Relaxed structures from a DFT study of Ag on Pt's site at the 1/2⟨110⟩ 60° dislocation in Pt (Fm-3m)

They can include metastable forms and reference structures, such as a clean host or a free molecule. Learned potentials proposed many of the starting structures, and made any amorphous part.

The defect in the dipole's cell (AgPt629), relaxed in PBEsol with the first 423 atoms held:
630
Lattice="42.2779 0 -0.6929 1.1936 27.1104 0.6847 0 0 8.3149" pbc="T T T"
Pt 19.886 1.14 -0.294
Pt 26.504 3.087 -0.287
Pt 40.86 10.074 -0.264
Pt 42.398 12.442 -0.335
Pt 14.929 1.365 -0.198
Pt 28.166 5.28 -0.194
Pt 23.306 5.441 -0.23
Pt 25.012 7.633 -0.173
Pt 39.349 7.726 -0.17
Pt 31.406 2.979 -0.138
Pt 41.211 3.319 -0.053
Pt 33.006 5.25 -0.098
Pt 37.839 5.403 -0.083
Pt 29.799 7.508 -0.136
Pt 34.577 7.553 -0.115
Pt 39.685 1.034 0.012
Pt 36.293 3.096 -0.031
Pt 6.497 8.136 0.16
Pt 19.104 19.406 0.208
Pt 3.283 10.302 0.276
Pt 1.832 7.935 0.397
Pt 19.376 26.111 0.375
Pt 3.902 3.552 0.641
Pt 0.425 5.613 0.55
Pt 2.385 1.282 0.67
Pt 5.384 5.79 0.67
Pt 7.409 1.505 0.841
Pt 42.799 23.824 0.782
Pt 22.359 1.022 1.047
Pt 17.409 1.259 1.143
Pt 24.053 3.176 1.091
Pt 40.049 12.33 1.115
Pt 41.607 14.702 1.062
Pt 12.444 1.446 1.191
Pt 28.954 3.017 1.151
Pt 19.124 3.394 1.151
Pt 9.064 3.68 1.159
Pt 30.59 5.237 1.244
Pt 25.738 5.352 1.16
Pt 20.866 5.542 1.173
Pt 15.929 5.752 1.247
Pt 27.405 7.556 1.227
Pt 22.625 7.728 1.214
Pt 41.734 7.829 1.162
Pt 38.498 9.97 1.181
Pt 33.849 3.011 1.324
Pt 14.135 3.605 1.255
Pt 35.419 5.313 1.308
Pt 40.266 5.507 1.277
Pt 10.762 5.854 1.346
Pt 32.19 7.507 1.269
Pt 36.963 7.631 1.253
Pt 17.899 7.949 1.26
Pt 13.284 8.148 1.343
Pt 24.306 9.941 1.27
Pt 19.616 10.17 1.302
Pt 37.2 0.908 1.405
Pt 42.171 1.156 1.377
Pt 38.747 3.204 1.353
Pt 8.763 8.133 1.436
Pt 14.958 10.408 1.369
Pt 21.236 12.392 1.36
Pt 16.558 12.638 1.411
Pt 2.049 26.11 1.411
Pt 7.009 26.345 1.436
Pt 10.299 10.499 1.458
Pt 11.866 12.784 1.473
Pt 18.149 14.861 1.467
Pt 13.451 15.044 1.499
Pt 8.742 15.061 1.545
Pt 15.062 17.283 1.539
Pt 10.327 17.362 1.539
Pt 7.154 19.589 1.536
Pt 3.893 21.74 1.505
Pt 8.726 21.892 1.52
Pt 5.439 24.047 1.453
Pt 5.625 10.413 1.583
Pt 7.17 12.741 1.56
Pt 4.032 14.919 1.631
Pt 5.595 17.263 1.58
Pt 2.381 19.417 1.591
Pt 16.719 19.502 1.596
Pt 11.931 19.631 1.558
Pt 13.566 21.857 1.617
Pt 10.327 24.161 1.561
Pt 4.186 8.041 1.68
Pt 0.937 10.184 1.742
Pt 2.468 12.557 1.679
Pt 0.869 17.07 1.684
Pt 18.426 21.693 1.653
Pt 20.14 23.853 1.695
Pt 15.229 24.049 1.711
Pt 21.849 25.993 1.715
Pt 11.971 26.372 1.709
Pt 16.908 26.219 1.792
Pt 2.878 5.714 1.933
Pt 1.406 3.435 2.005
Pt 4.893 1.414 2.082
Pt 41.839 25.987 2.124
Pt 6.46 3.672 2.175
Pt 42.273 19.314 2.337
Pt 42.398 12.442 2.437
Pt 19.886 1.14 2.478
Pt 9.943 1.492 2.474
Pt 26.504 3.087 2.484
Pt 21.594 3.28 2.498
Pt 23.306 5.441 2.541
Pt 40.859 10.074 2.507
Pt 14.929 1.365 2.573
Pt 31.406 2.979 2.634
Pt 16.637 3.508 2.587
Pt 28.166 5.28 2.577
Pt 18.411 5.65 2.59
Pt 8.079 5.824 2.644
Pt 29.799 7.508 2.636
Pt 25.012 7.633 2.599
Pt 39.349 7.726 2.602
Pt 20.252 7.835 2.617
Pt 36.293 3.096 2.741
Pt 41.211 3.319 2.719
Pt 11.615 3.668 2.662
Pt 33.006 5.25 2.674
Pt 37.839 5.403 2.688
Pt 13.394 5.828 2.683
Pt 34.577 7.553 2.657
Pt 15.576 8.061 2.684
Pt 21.955 10.049 2.667
Pt 17.285 10.295 2.717
Pt 39.685 1.034 2.783
Pt 11.017 8.177 2.773
Pt 12.629 10.482 2.798
Pt 18.898 12.518 2.77
Pt 14.214 12.732 2.826
Pt 2.986 23.939 2.84
Pt 4.534 26.236 2.789
Pt 6.497 8.136 2.932
Pt 7.97 10.47 2.898
Pt 9.519 12.784 2.899
Pt 15.803 14.967 2.87
Pt 11.096 15.078 2.904
Pt 17.423 17.193 2.923
Pt 7.96 17.331 2.938
Pt 12.695 17.344 2.923
Pt 4.767 19.512 2.939
Pt 9.541 19.634 2.925
Pt 1.466 21.637 2.916
Pt 6.312 21.83 2.886
Pt 11.142 21.902 2.95
Pt 7.883 24.131 2.87
Pt 9.486 26.403 2.935
Pt 3.283 10.302 3.048
Pt 4.817 12.664 3.001
Pt 6.387 15.004 2.968
Pt 3.231 17.173 3.01
Pt 19.104 19.406 2.98
Pt 14.325 19.58 2.967
Pt 15.994 21.783 3.035
Pt 12.779 24.121 3.044
Pt 1.679 14.814 3.077
Pt 17.681 23.958 3.103
Pt 19.376 26.111 3.147
Pt 1.832 7.935 3.169
Pt 14.443 26.308 3.173
Pt 0.425 5.613 3.322
Pt 2.385 1.282 3.441
Pt 3.902 3.552 3.412
Pt 5.385 5.79 3.442
Pt 7.409 1.505 3.613
Pt 42.799 23.824 3.553
Pt 22.359 1.022 3.818
Pt 41.607 14.702 3.833
Pt 17.409 1.259 3.915
Pt 28.954 3.017 3.923
Pt 24.053 3.176 3.863
Pt 19.124 3.394 3.923
Pt 9.064 3.68 3.931
Pt 25.738 5.352 3.931
Pt 20.866 5.543 3.944
Pt 41.734 7.829 3.933
Pt 40.049 12.33 3.886
Pt 12.444 1.446 3.963
Pt 14.135 3.605 4.027
Pt 30.59 5.237 4.016
Pt 40.266 5.507 4.048
Pt 15.929 5.752 4.018
Pt 32.19 7.507 4.04
Pt 27.405 7.556 3.998
Pt 36.963 7.631 4.025
Pt 22.625 7.728 3.986
Pt 17.9 7.949 4.032
Pt 24.306 9.941 4.042
Pt 38.498 9.97 3.953
Pt 42.171 1.156 4.149
Pt 33.849 3.011 4.096
Pt 38.747 3.204 4.125
Pt 35.419 5.313 4.079
Pt 10.763 5.854 4.118
Pt 13.284 8.148 4.114
Pt 19.616 10.17 4.074
Pt 14.958 10.408 4.14
Pt 21.236 12.392 4.132
Pt 37.2 0.908 4.177
Pt 8.763 8.133 4.208
Pt 10.299 10.499 4.23
Pt 16.558 12.638 4.183
Pt 11.866 12.784 4.245
Pt 18.149 14.861 4.239
Pt 5.439 24.047 4.225
Pt 2.049 26.11 4.182
Pt 7.009 26.345 4.208
Pt 7.17 12.741 4.331
Pt 13.451 15.044 4.271
Pt 8.742 15.061 4.316
Pt 15.062 17.283 4.311
Pt 10.327 17.362 4.311
Pt 7.153 19.589 4.308
Pt 11.931 19.631 4.33
Pt 3.893 21.74 4.277
Pt 8.726 21.892 4.292
Pt 10.327 24.161 4.332
Pt 5.625 10.413 4.355
Pt 2.468 12.557 4.45
Pt 4.032 14.919 4.403
Pt 5.595 17.263 4.352
Pt 2.381 19.417 4.362
Pt 16.719 19.502 4.367
Pt 18.426 21.693 4.425
Pt 13.566 21.857 4.389
Pt 4.186 8.041 4.452
Pt 0.937 10.184 4.514
Pt 0.869 17.07 4.456
Pt 20.14 23.853 4.467
Pt 15.229 24.049 4.482
Pt 21.849 25.992 4.487
Pt 11.971 26.372 4.48
Pt 16.908 26.219 4.564
Pt 2.878 5.714 4.705
Pt 1.406 3.435 4.777
Pt 4.894 1.414 4.854
Pt 6.46 3.672 4.947
Pt 41.839 25.987 4.895
Pt 42.273 19.314 5.109
Pt 19.886 1.14 5.25
Pt 9.943 1.492 5.246
Pt 42.398 12.442 5.208
Pt 14.929 1.365 5.345
Pt 26.504 3.087 5.256
Pt 21.594 3.28 5.27
Pt 28.166 5.28 5.349
Pt 23.306 5.441 5.313
Pt 40.859 10.074 5.279
Pt 31.406 2.979 5.406
Pt 16.638 3.508 5.359
Pt 11.615 3.668 5.433
Pt 33.006 5.25 5.445
Pt 18.412 5.65 5.362
Pt 8.079 5.824 5.416
Pt 29.799 7.508 5.408
Pt 25.012 7.633 5.37
Pt 34.577 7.553 5.428
Pt 39.349 7.726 5.373
Pt 20.252 7.835 5.389
Pt 21.955 10.049 5.439
Pt 36.293 3.096 5.513
Pt 41.211 3.319 5.491
Pt 37.839 5.403 5.46
Pt 13.394 5.828 5.455
Pt 15.576 8.061 5.456
Pt 11.017 8.177 5.545
Pt 17.285 10.295 5.489
Pt 18.898 12.518 5.542
Pt 39.685 1.034 5.555
Pt 12.629 10.482 5.569
Pt 14.214 12.732 5.597
Pt 15.803 14.967 5.641
Pt 2.986 23.939 5.612
Pt 7.883 24.131 5.642
Pt 4.534 26.236 5.56
Pt 6.497 8.136 5.703
Pt 7.97 10.47 5.67
Pt 9.519 12.784 5.67
Pt 6.387 15.004 5.739
Pt 11.096 15.078 5.675
Pt 17.423 17.193 5.695
Pt 7.96 17.331 5.71
Pt 12.695 17.344 5.695
Pt 4.767 19.512 5.711
Pt 9.541 19.634 5.697
Pt 14.325 19.58 5.739
Pt 1.465 21.637 5.688
Pt 6.312 21.83 5.658
Pt 11.142 21.902 5.722
Pt 9.486 26.403 5.706
Pt 3.283 10.302 5.819
Pt 4.817 12.664 5.772
Pt 1.679 14.814 5.848
Pt 3.231 17.173 5.782
Pt 19.104 19.406 5.751
Pt 15.994 21.783 5.807
Pt 12.779 24.121 5.815
Pt 1.832 7.935 5.94
Pt 17.68 23.958 5.875
Pt 19.376 26.111 5.919
Pt 14.443 26.308 5.944
Pt 0.425 5.613 6.093
Pt 2.385 1.282 6.213
Pt 3.902 3.552 6.184
Pt 5.385 5.79 6.213
Pt 42.799 23.824 6.325
Pt 7.409 1.505 6.384
Pt 22.359 1.022 6.59
Pt 24.053 3.176 6.634
Pt 41.607 14.702 6.605
Pt 17.409 1.259 6.687
Pt 12.444 1.446 6.735
Pt 28.954 3.017 6.695
Pt 19.124 3.394 6.695
Pt 9.064 3.68 6.702
Pt 25.738 5.352 6.703
Pt 20.866 5.543 6.716
Pt 41.734 7.829 6.705
Pt 38.498 9.97 6.725
Pt 40.049 12.33 6.658
Pt 14.135 3.605 6.798
Pt 30.59 5.237 6.788
Pt 40.266 5.507 6.82
Pt 15.929 5.752 6.79
Pt 32.19 7.507 6.812
Pt 27.405 7.556 6.77
Pt 36.963 7.631 6.797
Pt 22.625 7.728 6.758
Pt 17.9 7.949 6.803
Pt 24.306 9.941 6.814
Pt 19.616 10.17 6.846
Pt 37.2 0.908 6.948
Pt 42.171 1.156 6.921
Pt 33.849 3.011 6.867
Pt 38.747 3.204 6.897
Pt 35.419 5.313 6.851
Pt 10.762 5.854 6.889
Pt 13.284 8.148 6.886
Pt 14.958 10.408 6.912
Pt 21.236 12.392 6.904
Pt 8.763 8.133 6.98
Pt 10.299 10.499 7.002
Pt 16.558 12.638 6.954
Pt 11.866 12.784 7.017
Pt 18.149 14.861 7.011
Pt 13.451 15.044 7.042
Pt 3.893 21.74 7.048
Pt 5.439 24.047 6.996
Pt 2.049 26.11 6.954
Pt 7.009 26.345 6.979
Pt 5.625 10.413 7.126
Pt 7.17 12.741 7.103
Pt 8.742 15.061 7.088
Pt 5.595 17.263 7.123
Pt 15.062 17.283 7.083
Pt 10.327 17.362 7.083
Pt 2.381 19.417 7.134
Pt 16.719 19.502 7.139
Pt 7.153 19.589 7.08
Pt 11.931 19.631 7.101
Pt 8.726 21.892 7.063
Pt 10.327 24.161 7.104
Pt 4.186 8.041 7.224
Pt 2.468 12.557 7.222
Pt 4.032 14.919 7.174
Pt 0.869 17.07 7.227
Pt 18.426 21.693 7.196
Pt 13.566 21.857 7.16
Pt 20.14 23.853 7.239
Pt 0.937 10.184 7.286
Pt 15.229 24.049 7.254
Pt 21.849 25.992 7.259
Pt 16.908 26.219 7.336
Pt 11.971 26.372 7.252
Pt 1.406 3.435 7.549
Pt 2.878 5.714 7.477
Pt 4.893 1.414 7.625
Pt 6.46 3.672 7.718
Pt 41.839 25.987 7.667
Pt 42.273 19.314 7.88
Pt 9.943 1.492 8.018
Pt 21.594 3.28 8.042
Pt 16.637 3.508 8.131
Pt 18.411 5.65 8.134
Pt 11.615 3.668 8.205
Pt 8.079 5.824 8.187
Pt 13.393 5.828 8.227
Pt 20.252 7.835 8.16
Pt 15.576 8.061 8.227
Pt 21.955 10.049 8.211
Pt 11.017 8.177 8.317
Pt 17.285 10.295 8.261
Pt 12.629 10.482 8.341
Pt 18.898 12.518 8.314
Pt 4.533 26.236 8.332
Pt 7.97 10.47 8.442
Pt 14.214 12.732 8.369
Pt 9.519 12.784 8.442
Pt 15.803 14.967 8.413
Pt 11.096 15.078 8.447
Pt 6.312 21.83 8.429
Pt 2.986 23.939 8.384
Pt 7.883 24.131 8.414
Pt 4.817 12.664 8.544
Pt 6.387 15.004 8.511
Pt 17.423 17.193 8.467
Pt 7.96 17.331 8.482
Pt 12.695 17.344 8.467
Pt 4.767 19.512 8.483
Pt 9.541 19.634 8.468
Pt 14.325 19.58 8.511
Pt 1.465 21.637 8.46
Pt 11.142 21.902 8.493
Pt 9.485 26.403 8.478
Pt 1.679 14.814 8.62
Pt 3.231 17.173 8.554
Pt 15.994 21.783 8.578
Pt 17.68 23.958 8.647
Pt 12.779 24.121 8.587
Pt 14.443 26.308 8.716
Pt 24.827 0.913 -0.367
Pt 29.762 0.769 -0.279
Pt 39.258 14.588 -0.26
Pt 36.134 9.881 -0.16
Pt 37.696 12.226 -0.211
Pt 26.668 9.85 -0.117
Pt 31.403 9.78 -0.119
Pt 28.279 12.092 -0.078
Pt 32.985 12.084 -0.127
Pt 29.86 14.362 -0.054
Pt 34.552 14.407 -0.14
Pt 34.729 0.802 -0.011
Pt 23.577 12.27 -0.046
Pt 25.167 14.492 0.008
Pt 26.76 16.72 0.049
Pt 31.418 16.651 -0.038
Pt 32.946 19.007 -0.016
Pt 20.489 14.739 0.06
Pt 22.104 16.961 0.118
Pt 28.397 18.976 0.097
Pt 31.087 21.323 0.115
Pt 23.813 19.185 0.161
Pt 25.837 21.381 0.173
Pt 20.87 21.594 0.25
Pt 27.623 23.52 0.162
Pt 29.295 25.692 0.237
Pt 32.713 23.493 0.291
Pt 22.616 23.739 0.269
Pt 24.329 25.872 0.277
Pt 34.343 25.652 0.591
Pt 36.349 21.352 0.755
Pt 37.836 23.59 0.781
Pt 39.352 25.862 0.752
Pt 41.307 21.528 0.87
Pt 27.29 0.826 1.027
Pt 39.892 19.207 1.018
Pt 38.44 16.843 1.139
Pt 35.34 12.141 1.224
Pt 36.907 14.482 1.19
Pt 35.225 19.007 1.248
Pt 32.25 0.742 1.266
Pt 29.035 9.794 1.27
Pt 33.769 9.811 1.253
Pt 30.631 12.062 1.288
Pt 25.926 12.166 1.322
Pt 32.207 14.349 1.297
Pt 33.746 16.675 1.291
Pt 27.513 14.403 1.364
Pt 22.827 14.612 1.421
Pt 29.093 16.659 1.392
Pt 30.678 18.973 1.417
Pt 24.432 16.833 1.473
Pt 19.769 17.083 1.525
Pt 26.115 19.07 1.52
Pt 28.383 21.303 1.502
Pt 30.128 23.484 1.546
Pt 21.471 19.3 1.579
Pt 33.66 21.32 1.574
Pt 23.328 21.486 1.604
Pt 25.107 23.621 1.601
Pt 26.809 25.763 1.621
Pt 31.797 25.657 1.738
Pt 35.28 23.476 2.025
Pt 36.847 25.731 2.113
Pt 40.327 23.706 2.187
Pt 38.853 21.427 2.258
Pt 24.826 0.912 2.404
Pt 40.789 16.959 2.446
Pt 29.76 0.768 2.492
Pt 39.258 14.588 2.512
Pt 37.534 19.102 2.498
Pt 36.134 9.88 2.612
Pt 32.987 12.076 2.647
Pt 37.696 12.226 2.56
Pt 34.554 14.404 2.633
Pt 36.096 16.729 2.605
Pt 31.402 9.776 2.653
Pt 26.668 9.852 2.654
Pt 28.278 12.095 2.693
Pt 23.578 12.27 2.725
Pt 29.861 14.359 2.718
Pt 31.421 16.647 2.732
Pt 34.726 0.799 2.759
Pt 25.168 14.493 2.779
Pt 20.488 14.738 2.832
Pt 26.759 16.724 2.823
Pt 32.939 19.01 2.751
Pt 22.103 16.959 2.89
Pt 28.416 18.984 2.851
Pt 23.812 19.184 2.935
Pt 30.987 21.287 2.857
Pt 25.82 21.386 2.947
Pt 27.608 23.519 2.938
Pt 20.867 21.594 3.022
Pt 22.614 23.739 3.041
Pt 29.287 25.69 3.012
Pt 24.328 25.871 3.049
Pt 32.677 23.468 3.062
Pt 34.33 25.643 3.362
Pt 36.348 21.353 3.526
Pt 39.352 25.863 3.523
Pt 41.307 21.528 3.642
Pt 37.837 23.591 3.551
Pt 27.29 0.825 3.798
Pt 39.891 19.207 3.786
Pt 38.441 16.842 3.911
Pt 32.249 0.741 4.036
Pt 29.035 9.795 4.042
Pt 33.769 9.812 4.026
Pt 35.34 12.141 3.996
Pt 36.907 14.482 3.963
Pt 35.229 19.003 4.008
Pt 30.632 12.064 4.059
Pt 25.926 12.166 4.094
Pt 27.513 14.404 4.137
Pt 32.208 14.354 4.061
Pt 33.748 16.676 4.065
Pt 22.827 14.612 4.192
Pt 29.093 16.661 4.168
Pt 24.432 16.833 4.246
Pt 30.679 18.972 4.192
Pt 19.769 17.083 4.297
Pt 26.117 19.07 4.277
Pt 21.472 19.301 4.348
Pt 28.385 21.302 4.285
Pt 33.684 21.323 4.345
Pt 30.124 23.482 4.317
Pt 23.329 21.486 4.377
Pt 25.107 23.621 4.378
Pt 26.809 25.762 4.396
Pt 31.796 25.654 4.507
Pt 35.295 23.483 4.795
Pt 36.853 25.735 4.883
Pt 38.855 21.426 5.029
Pt 40.328 23.706 4.959
Pt 24.827 0.912 5.176
Pt 40.79 16.96 5.217
Pt 29.762 0.769 5.263
Pt 37.696 12.226 5.333
Pt 39.259 14.588 5.284
Pt 37.537 19.101 5.272
Pt 31.403 9.78 5.425
Pt 26.668 9.85 5.425
Pt 36.134 9.881 5.383
Pt 32.985 12.085 5.42
Pt 34.552 14.408 5.405
Pt 36.095 16.733 5.378
Pt 34.73 0.803 5.531
Pt 28.279 12.093 5.463
Pt 23.577 12.269 5.496
Pt 29.861 14.363 5.489
Pt 31.419 16.659 5.505
Pt 32.95 19.009 5.509
Pt 25.166 14.492 5.551
Pt 20.489 14.739 5.603
Pt 26.761 16.72 5.597
Pt 28.402 18.973 5.611
Pt 31.103 21.326 5.594
Pt 22.105 16.961 5.661
Pt 23.814 19.185 5.71
Pt 25.839 21.381 5.72
Pt 27.622 23.519 5.715
Pt 20.87 21.594 5.794
Pt 32.719 23.493 5.839
Pt 22.617 23.739 5.814
Pt 29.296 25.689 5.787
Pt 24.329 25.872 5.821
Pt 34.346 25.654 6.135
Pt 36.354 21.347 6.298
Pt 37.84 23.59 6.324
Pt 39.354 25.862 6.295
Pt 41.307 21.529 6.413
Pt 27.29 0.828 6.569
Pt 39.894 19.207 6.56
Pt 36.906 14.483 6.734
Pt 38.441 16.842 6.683
Pt 32.253 0.744 6.808
Pt 29.036 9.795 6.813
Pt 33.769 9.814 6.797
Pt 30.632 12.069 6.831
Pt 35.34 12.143 6.767
Pt 32.204 14.372 6.836
Pt 33.744 16.684 6.837
Pt 35.214 19.006 6.79
Pt 25.924 12.16 6.865
Pt 27.507 14.389 6.907
Pt 29.091 16.655 6.939
Pt 22.827 14.612 6.964
Pt 24.433 16.835 7.017
Ag 30.665 19.015 6.963
Pt 28.44 21.296 7.049
Pt 19.77 17.083 7.069
Pt 26.133 19.07 7.054
Pt 21.471 19.302 7.121
Pt 33.676 21.317 7.117
Pt 23.338 21.488 7.148
Pt 30.155 23.466 7.086
Pt 25.114 23.621 7.147
Pt 26.811 25.764 7.166
Pt 31.801 25.66 7.279
Pt 35.296 23.478 7.567
Pt 40.329 23.706 7.731
Pt 36.854 25.734 7.656
Pt 38.856 21.426 7.802
Pt 40.79 16.96 7.989
Pt 37.536 19.103 8.039
Pt 36.096 16.734 8.149
